Relaxed point defects in Sr7W4O19 (C2/m)

Each is one defect in a periodic cell, named by the atoms that it adds and removes. Nearby atoms may have rearranged, and its site needn't be the most stable one. Unless it was free, the lattice is the bulk crystal's, which may come from another functional.

Sb in place of one W atom (O57SbSr21W11, charge +1), loosely relaxed in HSE06:
90
Lattice="-1.4906 0 10.3359 6.8632 -8.3958 0.0035 6.8632 8.3958 0.0035" pbc="T T T"
O 6.85 5.524 0.006
O 6.99 -5.59 0.052
Sr 2.675 -2.854 0.859
Sr 9.716 0.021 0.857
Sr 2.762 2.623 0.882
O 2.612 -0.108 1.178
O 9.336 2.871 1.156
O 9.01 -2.412 1.283
O 11.866 1.502 1.318
O 5.048 1.641 1.303
O 4.778 4.412 1.349
O 5.132 -4.198 1.371
O 11.969 -1.339 1.376
O 4.917 -1.393 1.461
W 6.17 -5.601 1.858
O 6.344 -1.786 1.891
Sb 6.136 0.21 1.874
W 6.078 5.581 1.881
O 7.458 -7.149 2.181
O 7.854 1.001 2.236
O 7.276 4.015 2.207
O 7.666 6.741 2.248
O 7.789 -4.466 2.338
W 1.984 -0.043 2.916
W 8.839 2.814 2.926
W 8.877 -2.875 3.041
O 2.899 -4.127 3.481
Sr 12.101 0.048 3.511
O 2.965 1.388 3.488
Sr 5.207 2.864 3.525
Sr 5.052 -2.842 3.586
O 9.805 -1.399 3.59
O 9.969 1.583 3.643
O 5.767 -5.584 3.672
O 3.041 -1.29 3.729
O 5.705 5.648 3.688
O 5.77 0.175 3.752
O 3.116 4.302 3.752
O 7.53 -2.6 4.278
O 0.739 -0.036 4.419
O 7.615 2.728 4.398
Sr 8.114 -5.698 4.689
Sr 8.135 0.115 4.741
Sr 8.078 5.676 4.698
Sr 4.185 0.079 5.628
Sr 4.167 -5.583 5.689
Sr 4.185 5.668 5.707
O 4.648 2.755 5.925
O 4.677 -2.934 5.97
O 11.509 -0.002 5.95
O 6.558 -5.611 6.659
O 9.242 -4.22 6.71
O 6.563 0.062 6.697
O 2.346 1.466 6.742
O 9.204 4.28 6.727
O 6.556 5.665 6.664
Sr 7.056 -2.739 6.825
O 2.418 -1.416 6.791
O 9.218 -1.303 6.756
Sr 0.166 0.002 6.846
O 9.277 1.411 6.848
Sr 7.02 2.809 6.839
W 3.408 -2.806 7.406
W 10.287 0.011 7.444
W 3.394 2.817 7.382
O 4.801 -1.43 8.072
O 4.646 1.28 8.12
O 4.783 4.207 8.053
O 4.652 6.862 8.131
O 4.827 -7.043 8.165
O 4.649 -4.401 8.156
W 6.178 -5.613 8.456
W 6.126 0.013 8.483
W 6.139 5.598 8.46
O 7.239 -4.191 8.939
O 0.336 -1.412 9.005
O 7.264 -1.329 8.993
O 7.182 1.394 9.046
O 0.452 1.45 9.007
O 7.27 4.251 8.969
O 2.885 2.901 9.141
O 2.902 -2.795 9.179
O 9.759 0.019 9.203
Sr 9.535 -2.817 9.419
Sr 2.709 -0.034 9.352
Sr 9.531 2.795 9.427
Sr 5.412 -2.869 10.167
O 5.259 -0.052 10.337
Sr -1.472 -0.019 10.333
Sr 5.346 2.852 10.257

Sb in place of one W atom (O57SbSr21W11, atomic moments summing to 0.9 μB), loosely relaxed in HSE06:
90
Lattice="-1.4906 0 10.3359 6.8632 -8.3958 0.0035 6.8632 8.3958 0.0035" pbc="T T T"
Sr 6.83 2.818 0.013
O 6.88 5.544 0.016
Sr 2.673 -2.827 0.872
Sr 9.643 -0.026 0.885
Sr 2.795 2.693 0.923
O 9.285 -2.714 1.141
O 2.695 -0.105 1.206
O 9.366 2.895 1.168
O 5.093 1.548 1.34
O 11.829 1.484 1.337
O 4.903 4.336 1.345
O 5.111 -4.159 1.429
O 11.944 -1.358 1.356
O 4.657 -1.243 1.355
W 6.137 -5.599 1.858
Sb 6.143 0.04 1.887
W 6.097 5.601 1.88
O 7.506 -7.157 2.079
O 7.701 -4.479 2.22
O 7.149 -1.643 2.179
O 7.747 1.144 2.199
O 7.657 6.8 2.239
O 7.362 4.105 2.257
W 8.778 -2.791 2.908
W 8.843 2.821 2.927
W 1.938 -0.003 2.98
O 2.956 -4.158 3.519
Sr 5.174 -2.671 3.519
O 9.694 -1.317 3.451
Sr 12.048 0.05 3.499
O 2.925 1.419 3.548
Sr 5.222 2.816 3.499
O 9.921 -4.016 3.612
O 5.788 -5.697 3.668
O 2.998 -1.269 3.75
O 9.937 1.557 3.654
O 5.69 5.685 3.681
O 5.725 0.073 3.778
O 7.574 -2.9 4.41
O 0.694 -0.009 4.409
O 7.612 2.758 4.421
Sr 8.126 -5.495 4.711
Sr 8.081 0.127 4.712
Sr 8.078 5.623 4.694
Sr 4.157 -5.52 5.645
Sr 4.162 0.092 5.661
Sr 4.129 5.669 5.658
O 4.641 -2.916 5.92
O 11.488 -0.087 5.914
O 4.627 2.763 5.921
O 6.556 -5.573 6.667
O 9.175 -1.271 6.715
O 6.554 0.102 6.703
O 2.321 1.514 6.734
O 9.176 4.311 6.717
O 6.523 5.658 6.655
O 9.277 -4.174 6.804
Sr 7.017 -2.752 6.832
O 2.418 -1.39 6.809
Sr 0.145 0.04 6.848
O 9.297 1.436 6.836
Sr 7.002 2.817 6.859
W 3.408 -2.795 7.4
W 10.274 0.009 7.416
W 3.403 2.814 7.418
O 4.855 -1.485 8.041
O 4.879 -7.119 8.083
O 4.601 -4.429 8.102
O 4.602 1.232 8.129
O 4.845 4.119 8.098
O 4.583 6.79 8.129
W 6.142 -5.604 8.466
W 6.121 -0.002 8.492
W 6.127 5.591 8.457
O 7.174 -4.179 8.965
O 0.299 -1.384 8.976
O 7.293 -1.312 8.997
O 7.301 4.282 8.974
O 7.143 1.401 9.072
O 0.43 1.486 9.053
O 2.925 -2.783 9.179
O 9.755 0.05 9.184
O 2.875 2.887 9.175
Sr 9.491 -2.835 9.447
Sr 2.681 -0.019 9.429
Sr 9.516 2.788 9.431
O 5.332 -5.621 10.314
Sr 5.392 -2.827 10.284
O 5.264 -0.146 10.318
Sr 12.208 -0.016 10.31

Sb in place of one W atom (O57SbSr21W11, charge -1), loosely relaxed in HSE06:
90
Lattice="-1.4906 0 10.3359 6.8632 -8.3958 0.0035 6.8632 8.3958 0.0035" pbc="T T T"
O 6.868 -5.679 0.003
Sr 6.818 -2.778 0.014
O 6.921 -0.072 0.009
Sr 6.842 2.794 0.012
O 6.873 5.531 0.003
Sr 2.777 -2.787 0.916
Sr 9.588 -0.032 0.887
Sr 2.785 2.766 0.908
O 9.338 -2.748 1.156
O 2.429 0.076 1.167
O 9.332 2.894 1.157
O 5.069 -4.198 1.34
O 4.909 -1.385 1.267
O 11.944 -1.371 1.347
O 5.062 1.497 1.292
O 11.772 1.494 1.341
O 4.913 4.314 1.327
W 6.097 -5.61 1.883
Sb 6.123 -0.007 1.873
W 6.1 5.589 1.882
O 7.658 -4.444 2.207
O 7.688 1.194 2.232
O 7.645 6.774 2.222
O 7.311 -7.136 2.275
O 7.363 -1.535 2.269
O 7.342 4.093 2.26
W 8.823 -2.796 2.923
W 1.935 0.006 2.935
W 8.822 2.812 2.925
O 2.941 -4.156 3.499
Sr 5.224 -2.713 3.477
O 9.8 -1.381 3.532
Sr 12.072 0.027 3.504
O 2.902 1.429 3.529
Sr 5.232 2.769 3.478
O 3.026 -1.277 3.63
O 9.926 1.544 3.641
O 3.065 4.314 3.6
O 5.69 -5.517 3.681
O 5.685 5.677 3.679
O 5.713 0.065 3.771
O 7.611 -2.929 4.428
O 0.713 -0.086 4.434
O 7.615 2.779 4.437
Sr 8.098 -5.512 4.697
Sr 8.081 0.082 4.682
Sr 8.093 5.652 4.691
Sr 4.157 0.047 5.641
Sr 4.144 -5.538 5.66
Sr 4.143 5.642 5.658
O 4.648 -2.861 5.924
O 11.504 -0.059 5.925
O 4.645 2.757 5.922
O 6.54 -5.566 6.671
O 9.208 -1.311 6.734
O 6.542 0.046 6.678
O 2.343 1.492 6.721
O 9.207 4.287 6.714
O 6.534 5.648 6.67
O 9.268 -4.204 6.778
Sr 7.023 -2.786 6.834
O 2.399 -1.412 6.78
Sr 0.165 0.017 6.848
O 9.27 1.393 6.794
Sr 7.02 2.817 6.839
W 3.406 -2.793 7.407
W 10.277 0.004 7.42
W 3.41 2.801 7.409
O 4.807 -7.043 8.094
O 4.645 -4.353 8.129
O 4.788 -1.428 8.099
O 4.642 1.266 8.144
O 4.798 4.174 8.09
O 4.642 6.858 8.14
W 6.144 -5.602 8.483
W 6.144 -0.004 8.48
W 6.143 5.589 8.481
O 7.196 -4.198 8.996
O 0.337 -1.403 9.005
O 7.293 -1.346 8.96
O 7.205 1.4 8.995
O 0.43 1.46 8.983
O 7.288 4.253 8.967
O 2.869 -2.815 9.159
O 9.738 0.033 9.181
O 2.868 2.87 9.161
Sr 9.529 -2.818 9.443
Sr 2.691 -0.008 9.53
Sr 9.519 2.79 9.458
Sr 5.373 -8.392 10.338
